Relaxed surfaces of EuErRuH6 (F-43m)

Miller indices refer to the conventional cell with roughly a = 7.2 Å. A slab's termination, or an adsorbate's site, needn't be the most stable one. Unless it was free, the lattice is the bulk crystal's, which may come from another functional.

A (111) slab (2 Er, 2 Eu, 12 H and 2 Ru atoms, net moment 14.4 μB), relaxed in RPBE with the first 9 atoms held:
18
Lattice="5.1568 0 0 -2.5784 4.4659 0 0 0 21.7757" pbc="T T F"
Eu 0 2.977 6.387
H 1.267 0.732 6.601
H 3.89 0.732 6.601
H 2.578 3.003 6.601
Ru 0 0 7.564
H 0 1.428 8.542
H -1.342 3.752 8.542
H 1.342 3.752 8.542
Er 2.578 1.489 8.585
Eu 0 0 10.692
H 2.578 0.057 10.808
H 1.338 2.205 10.808
H 3.819 2.205 10.808
Ru 2.578 1.489 11.867
Er 0 2.977 12.499
H 1.337 0.772 12.844
H 3.82 0.772 12.844
H 2.578 2.922 12.844

A (111) slab with C added as an adsorbate (1 C, 2 Er, 2 Eu, 12 H and 2 Ru atoms, net moment 16.1 μB), relaxed in RPBE with the first 9 atoms held:
19
Lattice="5.1568 0 0 -2.5784 4.4659 0 0 0 21.7757" pbc="T T F"
H 1.337 0.772 6.486
H 3.819 0.772 6.486
H 2.578 2.922 6.486
Er 0 2.977 6.833
Ru 2.578 1.489 7.466
H 2.578 0.061 8.542
H 1.342 2.203 8.542
H 3.815 2.203 8.542
Eu 0 0 8.585
Er 2.578 1.489 10.73
H 0 1.393 10.776
H -1.372 3.769 10.776
H 1.372 3.769 10.776
Ru 0 0 11.848
H 1.406 0.812 12.466
H 3.751 0.812 12.466
H 2.578 2.843 12.466
Eu 0 2.977 13.52
C 0 0 13.923

A (111) slab with C added as an adsorbate (1 C, 2 Er, 2 Eu, 12 H and 2 Ru atoms, net moment 13.9 μB), relaxed in RPBE with the first 9 atoms held:
19
Lattice="5.1568 0 0 -2.5784 4.4659 0 0 0 21.7757" pbc="T T F"
Eu 0 2.977 6.387
H 1.267 0.732 6.601
H 3.89 0.732 6.601
H 2.578 3.003 6.601
Ru 0 0 7.564
H 0 1.428 8.542
H -1.342 3.752 8.542
H 1.342 3.752 8.542
Er 2.578 1.489 8.585
H 1.311 2.22 10.548
H 2.556 0.018 10.575
H 3.841 2.245 10.575
Eu -2.57 4.461 10.856
Ru 2.562 1.498 11.557
Er 0.162 2.884 12.547
H 1.427 0.815 12.626
H 2.585 2.823 12.626
C 4.029 0.652 12.909
H 3.835 0.763 14.007

A (111) slab (2 Er, 2 Eu, 12 H and 2 Ru atoms, net moment 15 μB), relaxed in RPBE with the first 9 atoms held:
18
Lattice="5.1568 0 0 -2.5784 4.4659 0 0 0 21.7757" pbc="T T F"
H 1.337 0.772 6.486
H 3.819 0.772 6.486
H 2.578 2.922 6.486
Er 0 2.977 6.833
Ru 2.578 1.489 7.466
H 2.578 0.061 8.542
H 1.342 2.203 8.542
H 3.815 2.203 8.542
Eu 0 0 8.585
H 4.03 0.643 10.8
H 1.126 0.657 10.789
H 2.584 3.17 10.801
Ru 0.009 0.007 11.877
Er 2.581 1.491 12.216
H 0.02 1.514 12.753
H -1.253 3.744 12.756
H 1.298 3.723 12.782
Eu 0.006 2.982 14.636

A (111) slab with H added as an adsorbate (2 Er, 2 Eu, 13 H and 2 Ru atoms, net moment 14.2 μB), relaxed in RPBE with the first 9 atoms held:
19
Lattice="5.1568 0 0 -2.5784 4.4659 0 0 0 21.7757" pbc="T T F"
Eu 0 2.977 6.387
H 1.267 0.732 6.601
H 3.89 0.732 6.601
H 2.578 3.003 6.601
Ru 0 0 7.564
H 0 1.428 8.542
H -1.342 3.752 8.542
H 1.342 3.752 8.542
Er 2.578 1.489 8.585
Eu 0 0 10.706
H 2.578 0.071 10.684
H 1.35 2.198 10.684
H 3.806 2.198 10.684
Ru 2.578 1.489 11.693
H 1.372 0.792 12.715
H 3.785 0.792 12.715
H 2.578 2.881 12.715
Er 0 2.977 12.875
H 0 2.977 14.801
